Relaxed structures from a DFT study of these cases, among others:
- a bilayer of WSSe (Se-W-S from the bottom) on MoSe2 in AbA BcB stacking; sites lettered from the bottom, anions in capitals, strained to a common lattice
- a bilayer of WSSe (Se-W-S from the bottom) on MoSe2 in AbA CaC stacking; sites lettered from the bottom, anions in capitals, strained to a common lattice
- a bilayer of WSSe (Se-W-S from the bottom) on MoSe2 midway between AbA BcB and AbA CaC stacking; sites lettered from the bottom, anions in capitals, strained to a common lattice
- a bilayer of WSSe (Se-W-S from the bottom) on MoSe2 in AbA AbA stacking; sites lettered from the bottom, anions in capitals, strained to a common lattice
- a bilayer of WSSe (Se-W-S from the bottom) on MoSe2 sliding from AbA BcB to AbA CaC stacking; sites lettered from the bottom, anions in capitals, strained to a common lattice
- a bilayer of WSSe (Se-W-S from the bottom) on MoSe2 with its upper layer shifted 1/6 of the cell's long diagonal from AbA AbA stacking; sites lettered from the bottom, anions in capitals, strained to a common lattice
- a bilayer of WSSe (Se-W-S from the bottom) on MoSe2 with its upper layer shifted 5/12 of the cell's long diagonal from AbA AbA stacking; sites lettered from the bottom, anions in capitals, strained to a common lattice
- a bilayer of WSSe (Se-W-S from the bottom) on MoSe2 with its upper layer shifted 7/12 of the cell's long diagonal from AbA AbA stacking; sites lettered from the bottom, anions in capitals, strained to a common lattice

They can include metastable forms, forms that only their symmetry keeps from distorting, and reference structures, such as a clean host or a free molecule. Many lattices were held, and may come from another functional.

A free-standing sheet (1 Mo, 1 S, 3 Se and 1 W atoms), relaxed in r2SCAN+rVV10:
6
Lattice="2.8291 -1.6334 0 2.8291 1.6334 0 0 0 24" pbc="T T F"
Se 0 0 6.782
Mo 1.886 0 8.455
Se 0 0 10.129
Se 0 0 14.005
W 1.886 0 15.696
S 0 0 17.218

A free-standing sheet (1 Mo, 1 S, 3 Se and 1 W atoms), relaxed in r2SCAN+rVV10 with the layers' lateral shift held:
6
Lattice="2.8291 -1.6334 0 2.8291 1.6334 0 0 0 24" pbc="T T F"
Se 0.003 0 6.904
Mo 1.886 0 8.576
Se 5.655 0 10.251
Se 0.946 0 13.884
W 2.829 0 15.575
S 0.941 0 17.096

A free-standing sheet (1 Mo, 1 S, 3 Se and 1 W atoms), relaxed in r2SCAN+rVV10:
6
Lattice="2.8291 -1.6334 0 2.8291 1.6334 0 0 0 24" pbc="T T F"
Se 0 0 7.068
Mo 1.886 0 8.741
Se 0 0 10.415
Se 1.886 0 13.72
W 3.772 0 15.41
S 1.886 0 16.932

A free-standing sheet (1 Mo, 1 S, 3 Se and 1 W atoms), relaxed in r2SCAN+rVV10 with the layers' lateral shift held:
6
Lattice="2.8291 -1.6334 0 2.8291 1.6334 0 0 0 24" pbc="T T F"
Se 5.657 0 7.042
Mo 1.886 0 8.715
Se 0.001 0 10.389
Se 2.356 0 13.746
W 4.244 0 15.436
S 2.359 0 16.958

A free-standing sheet (1 Mo, 1 S, 3 Se and 1 W atoms), relaxed in r2SCAN+rVV10 with the layers' lateral shift held:
6
Lattice="2.8291 -1.6334 0 2.8291 1.6334 0 0 0 24" pbc="T T F"
Se 0 0 7.021
Mo 1.886 0 8.694
Se 0 0 10.367
Se 2.829 0 13.767
W 4.715 0 15.458
S 2.829 0 16.979

A free-standing sheet (1 Mo, 1 S, 3 Se and 1 W atoms), relaxed in r2SCAN+rVV10 with the layers' lateral shift held:
6
Lattice="2.8291 -1.6334 0 2.8291 1.6334 0 0 0 24" pbc="T T F"
Se 0.001 0 7.045
Mo 1.886 0 8.718
Se 5.657 0 10.391
Se 3.302 0 13.743
W 5.187 0 15.434
S 3.299 0 16.955

A free-standing sheet (1 Mo, 1 S, 3 Se and 1 W atoms), relaxed in r2SCAN+rVV10:
6
Lattice="2.8291 -1.6334 0 2.8291 1.6334 0 0 0 24" pbc="T T F"
Se 0 0 7.071
Mo 1.886 0 8.744
Se 0 0 10.418
Se 3.772 0 13.716
W 0 0 15.407
S 3.772 0 16.929

A free-standing sheet (1 Mo, 1 S, 3 Se and 1 W atoms), relaxed in r2SCAN+rVV10 with the layers' lateral shift held:
6
Lattice="2.8291 -1.6334 0 2.8291 1.6334 0 0 0 24" pbc="T T F"
Se 5.656 0 6.904
Mo 1.886 0 8.577
Se 0.003 0 10.251
Se 4.712 0 13.883
W 0.943 0 15.574
S 4.718 0 17.096

A free-standing sheet (1 Mo, 1 S, 3 Se and 1 W atoms), relaxed in rev-vdW-DF2:
6
Lattice="2.8245 -1.6307 0 2.8245 1.6307 0 0 0 24" pbc="T T F"
Se 0 0 6.788
Mo 1.883 0 8.478
Se 0 0 10.17
Se 0 0 13.966
W 1.883 0 15.677
S 0 0 17.212

A free-standing sheet (1 Mo, 1 S, 3 Se and 1 W atoms), relaxed in rev-vdW-DF2 with the layers' lateral shift held:
6
Lattice="2.8245 -1.6307 0 2.8245 1.6307 0 0 0 24" pbc="T T F"
Se 0.003 0 6.906
Mo 1.883 0 8.596
Se 5.646 0 10.288
Se 0.944 0 13.848
W 2.824 0 15.559
S 0.939 0 17.094

A free-standing sheet (1 Mo, 1 S, 3 Se and 1 W atoms), relaxed in rev-vdW-DF2:
6
Lattice="2.8245 -1.6307 0 2.8245 1.6307 0 0 0 24" pbc="T T F"
Se 0 0 7.085
Mo 1.883 0 8.774
Se 0 0 10.467
Se 1.883 0 13.67
W 3.766 0 15.38
S 1.883 0 16.916

A free-standing sheet (1 Mo, 1 S, 3 Se and 1 W atoms), relaxed in rev-vdW-DF2 with the layers' lateral shift held:
6
Lattice="2.8245 -1.6307 0 2.8245 1.6307 0 0 0 24" pbc="T T F"
Se 5.647 0 7.052
Mo 1.883 0 8.742
Se 0.002 0 10.434
Se 2.353 0 13.702
W 4.237 0 15.413
S 2.355 0 16.948

A free-standing sheet (1 Mo, 1 S, 3 Se and 1 W atoms), relaxed in rev-vdW-DF2 with the layers' lateral shift held:
6
Lattice="2.8245 -1.6307 0 2.8245 1.6307 0 0 0 24" pbc="T T F"
Se 0 0 7.029
Mo 1.883 0 8.719
Se 0 0 10.411
Se 2.825 0 13.725
W 4.707 0 15.437
S 2.824 0 16.971

A free-standing sheet (1 Mo, 1 S, 3 Se and 1 W atoms), relaxed in rev-vdW-DF2 with the layers' lateral shift held:
6
Lattice="2.8245 -1.6307 0 2.8245 1.6307 0 0 0 24" pbc="T T F"
Se 0.001 0 7.055
Mo 1.883 0 8.745
Se 5.648 0 10.437
Se 3.297 0 13.699
W 5.178 0 15.41
S 3.294 0 16.945

A free-standing sheet (1 Mo, 1 S, 3 Se and 1 W atoms), relaxed in rev-vdW-DF2:
6
Lattice="2.8245 -1.6307 0 2.8245 1.6307 0 0 0 24" pbc="T T F"
Se 0 0 7.089
Mo 1.883 0 8.779
Se 0 0 10.47
Se 3.766 0 13.664
W 0 0 15.377
S 3.766 0 16.911

A free-standing sheet (1 Mo, 1 S, 3 Se and 1 W atoms), relaxed in rev-vdW-DF2 with the layers' lateral shift held:
6
Lattice="2.8245 -1.6307 0 2.8245 1.6307 0 0 0 24" pbc="T T F"
Se 5.646 0 6.907
Mo 1.883 0 8.597
Se 0.003 0 10.288
Se 4.704 0 13.847
W 0.942 0 15.559
S 4.71 0 17.093

A free-standing sheet (1 Mo, 1 S, 3 Se and 1 W atoms), relaxed in optB86b-vdW:
6
Lattice="2.8224 -1.6295 0 2.8224 1.6295 0 0 0 24" pbc="T T F"
Se 0 0 6.784
Mo 1.882 0 8.474
Se 0 0 10.167
Se 0 0 13.968
W 1.882 0 15.68
S 0 0 17.216

A free-standing sheet (1 Mo, 1 S, 3 Se and 1 W atoms), relaxed in optB86b-vdW with the layers' lateral shift held:
6
Lattice="2.8224 -1.6295 0 2.8224 1.6295 0 0 0 24" pbc="T T F"
Se 0.003 0 6.9
Mo 1.882 0 8.59
Se 5.642 0 10.283
Se 0.944 0 13.853
W 2.822 0 15.565
S 0.938 0 17.1

A free-standing sheet (1 Mo, 1 S, 3 Se and 1 W atoms), relaxed in optB86b-vdW:
6
Lattice="2.8224 -1.6295 0 2.8224 1.6295 0 0 0 24" pbc="T T F"
Se 0 0 7.076
Mo 1.882 0 8.766
Se 0 0 10.459
Se 1.882 0 13.676
W 3.763 0 15.388
S 1.882 0 16.924

A free-standing sheet (1 Mo, 1 S, 3 Se and 1 W atoms), relaxed in optB86b-vdW with the layers' lateral shift held:
6
Lattice="2.8224 -1.6295 0 2.8224 1.6295 0 0 0 24" pbc="T T F"
Se 5.643 0 7.045
Mo 1.882 0 8.735
Se 0.002 0 10.428
Se 2.351 0 13.707
W 4.234 0 15.419
S 2.353 0 16.955

A free-standing sheet (1 Mo, 1 S, 3 Se and 1 W atoms), relaxed in optB86b-vdW with the layers' lateral shift held:
6
Lattice="2.8224 -1.6295 0 2.8224 1.6295 0 0 0 24" pbc="T T F"
Se 0 0 7.022
Mo 1.882 0 8.712
Se 0 0 10.404
Se 2.823 0 13.731
W 4.704 0 15.443
S 2.822 0 16.978

A free-standing sheet (1 Mo, 1 S, 3 Se and 1 W atoms), relaxed in optB86b-vdW with the layers' lateral shift held:
6
Lattice="2.8224 -1.6295 0 2.8224 1.6295 0 0 0 24" pbc="T T F"
Se 0.001 0 7.048
Mo 1.882 0 8.739
Se 5.644 0 10.431
Se 3.294 0 13.704
W 5.174 0 15.416
S 3.291 0 16.952

A free-standing sheet (1 Mo, 1 S, 3 Se and 1 W atoms), relaxed in optB86b-vdW:
6
Lattice="2.8224 -1.6295 0 2.8224 1.6295 0 0 0 24" pbc="T T F"
Se 0 0 7.081
Mo 1.882 0 8.772
Se 0 0 10.463
Se 3.763 0 13.671
W 0 0 15.384
S 3.763 0 16.919

A free-standing sheet (1 Mo, 1 S, 3 Se and 1 W atoms), relaxed in optB86b-vdW with the layers' lateral shift held:
6
Lattice="2.8224 -1.6295 0 2.8224 1.6295 0 0 0 24" pbc="T T F"
Se 5.642 0 6.9
Mo 1.881 0 8.591
Se 0.003 0 10.283
Se 4.701 0 13.852
W 0.941 0 15.564
S 4.707 0 17.1

A free-standing sheet (1 Mo, 1 S, 3 Se and 1 W atoms), relaxed in LDA:
6
Lattice="2.7848 -1.6078 0 2.7848 1.6078 0 0 0 24" pbc="T T F"
Se 0 0 6.809
Mo 1.857 0 8.482
Se 0 0 10.156
Se 0 0 13.973
W 1.857 0 15.669
S 0 0 17.191

A free-standing sheet (1 Mo, 1 S, 3 Se and 1 W atoms), relaxed in LDA with the layers' lateral shift held:
6
Lattice="2.7848 -1.6078 0 2.7848 1.6078 0 0 0 24" pbc="T T F"
Se 0.002 0 6.95
Mo 1.857 0 8.622
Se 5.567 0 10.297
Se 0.93 0 13.832
W 2.785 0 15.529
S 0.926 0 17.05

A free-standing sheet (1 Mo, 1 S, 3 Se and 1 W atoms), relaxed in LDA:
6
Lattice="2.7848 -1.6078 0 2.7848 1.6078 0 0 0 24" pbc="T T F"
Se 0 0 7.168
Mo 1.857 0 8.84
Se 0 0 10.516
Se 1.857 0 13.614
W 3.713 0 15.311
S 1.857 0 16.832

A free-standing sheet (1 Mo, 1 S, 3 Se and 1 W atoms), relaxed in LDA with the layers' lateral shift held:
6
Lattice="2.7848 -1.6078 0 2.7848 1.6078 0 0 0 24" pbc="T T F"
Se 5.568 0 7.129
Mo 1.856 0 8.801
Se 0.002 0 10.477
Se 2.32 0 13.653
W 4.177 0 15.349
S 2.322 0 16.871

A free-standing sheet (1 Mo, 1 S, 3 Se and 1 W atoms), relaxed in LDA with the layers' lateral shift held:
6
Lattice="2.7848 -1.6078 0 2.7848 1.6078 0 0 0 24" pbc="T T F"
Se -0.001 0 7.1
Mo 1.857 0 8.773
Se 0.001 0 10.447
Se 2.785 0 13.682
W 4.641 0 15.379
S 2.784 0 16.9

A free-standing sheet (1 Mo, 1 S, 3 Se and 1 W atoms), relaxed in LDA with the layers' lateral shift held:
6
Lattice="2.7848 -1.6078 0 2.7848 1.6078 0 0 0 24" pbc="T T F"
Se 0.001 0 7.134
Mo 1.857 0 8.807
Se 5.569 0 10.481
Se 3.251 0 13.647
W 5.105 0 15.345
S 3.247 0 16.866

A free-standing sheet (1 Mo, 1 S, 3 Se and 1 W atoms), relaxed in LDA:
6
Lattice="2.7848 -1.6078 0 2.7848 1.6078 0 0 0 24" pbc="T T F"
Se 0 0 7.175
Mo 1.857 0 8.848
Se 0 0 10.522
Se 3.713 0 13.606
W 0 0 15.304
S 3.713 0 16.825

A free-standing sheet (1 Mo, 1 S, 3 Se and 1 W atoms), relaxed in LDA with the layers' lateral shift held:
6
Lattice="2.7848 -1.6078 0 2.7848 1.6078 0 0 0 24" pbc="T T F"
Se 5.568 0 6.951
Mo 1.856 0 8.624
Se 0.002 0 10.298
Se 4.639 0 13.831
W 0.928 0 15.528
S 4.643 0 17.049

A free-standing sheet (1 Mo, 1 S, 3 Se and 1 W atoms), relaxed in r2SCAN+rVV10 with the layers' lateral shift held:
6
Lattice="2.8291 -1.6334 0 2.8291 1.6334 0 0 0 24" pbc="T T F"
Se 2.829 1.63 6.97
Mo 1.886 0 8.643
Se 2.829 -1.63 10.317
Se 2.829 0.405 13.818
W 4.715 0.409 15.509
S 2.829 0.411 17.03
